Relaxed crystal structures

Nb2VAl (P42/mmc), relaxed in r2SCAN:
{"group": "P4_2/mmc", "cell": {"a": 5.084, "c": 5.129}, "sites": [["Al", "2c", 0, 0.5, 0], ["V", "2e", 0, 0, 0.25], ["Nb", "4k", 0.2493, 0.5, 0.5]]}

Nb2VAl (P42/mmc), no spin, relaxed in r2SCAN:
{"group": "P4_2/mmc", "cell": {"a": 5.047, "c": 5.111}, "sites": [["Al", "2c", 0, 0.5, 0], ["V", "2e", 0, 0, 0.25], ["Nb", "4k", 0.2417, 0.5, 0.5]]}

NbV2Al (Fm-3m), relaxed in PBEsol:
{"group": "Fm-3m", "cell": {"a": 6.186}, "sites": [["Al", "4a", 0, 0, 0], ["Nb", "4b", 0.5, 0.5, 0.5], ["V", "8c", 0.25, 0.25, 0.25]]}

Nb2Be3Al (R-3m), relaxed in r2SCAN:
{"group": "R-3m", "cell": {"a": 4.76, "c": 11.648}, "sites": [["Al", "3a", 0, 0, 0], ["Be", "9d", 0.5, 0, 0.5], ["Nb", "6c", 0, 0, 0.3747]]}

Nb2V4BeAl (P4/mmm), relaxed in r2SCAN:
{"group": "P4/mmm", "cell": {"a": 4.38, "c": 6.186}, "sites": [["Al", "1a", 0, 0, 0], ["Be", "1d", 0.5, 0.5, 0.5], ["Nb", "1b", 0, 0, 0.5], ["Nb", "1c", 0.5, 0.5, 0], ["V", "4i", 0, 0.5, 0.2588]]}

Nb2V4ZnAl (P4/mmm), relaxed in r2SCAN:
{"group": "P4/mmm", "cell": {"a": 4.433, "c": 6.252}, "sites": [["Al", "1a", 0, 0, 0], ["Zn", "1d", 0.5, 0.5, 0.5], ["Nb", "1b", 0, 0, 0.5], ["Nb", "1c", 0.5, 0.5, 0], ["V", "4i", 0, 0.5, 0.2514]]}

NbCuAl (Imma), relaxed in r2SCAN:
{"group": "Imma", "cell": {"a": 5.08, "b": 4.926, "c": 6.955}, "sites": [["Nb", "4e", 0, 0.25, 0.1224], ["Cu", "4b", 0, 0, 0.5], ["Al", "4d", 0.25, 0.25, 0.75]]}

Nb2V4ZnAl (R-3m), relaxed in r2SCAN:
{"group": "R-3m", "cell": {"a": 4.431, "c": 21.703}, "sites": [["Al", "3a", 0, 0, 0], ["Zn", "3b", 0, 0, 0.5], ["Nb", "6c", 0, 0, 0.2503], ["V", "6c", 0, 0, 0.1251], ["V", "6c", 0, 0, 0.3754]]}

Nb2V4ZnAl (Pmmm), relaxed in r2SCAN:
{"group": "Pmmm", "cell": {"a": 4.98, "b": 5.025, "c": 4.925}, "sites": [["Al", "1a", 0, 0, 0], ["Zn", "1h", 0.5, 0.5, 0.5], ["V", "2j", 0.2576, 0, 0.5], ["V", "2o", 0.5, 0.2436, 0], ["Nb", "2r", 0, 0.5, 0.2478]]}
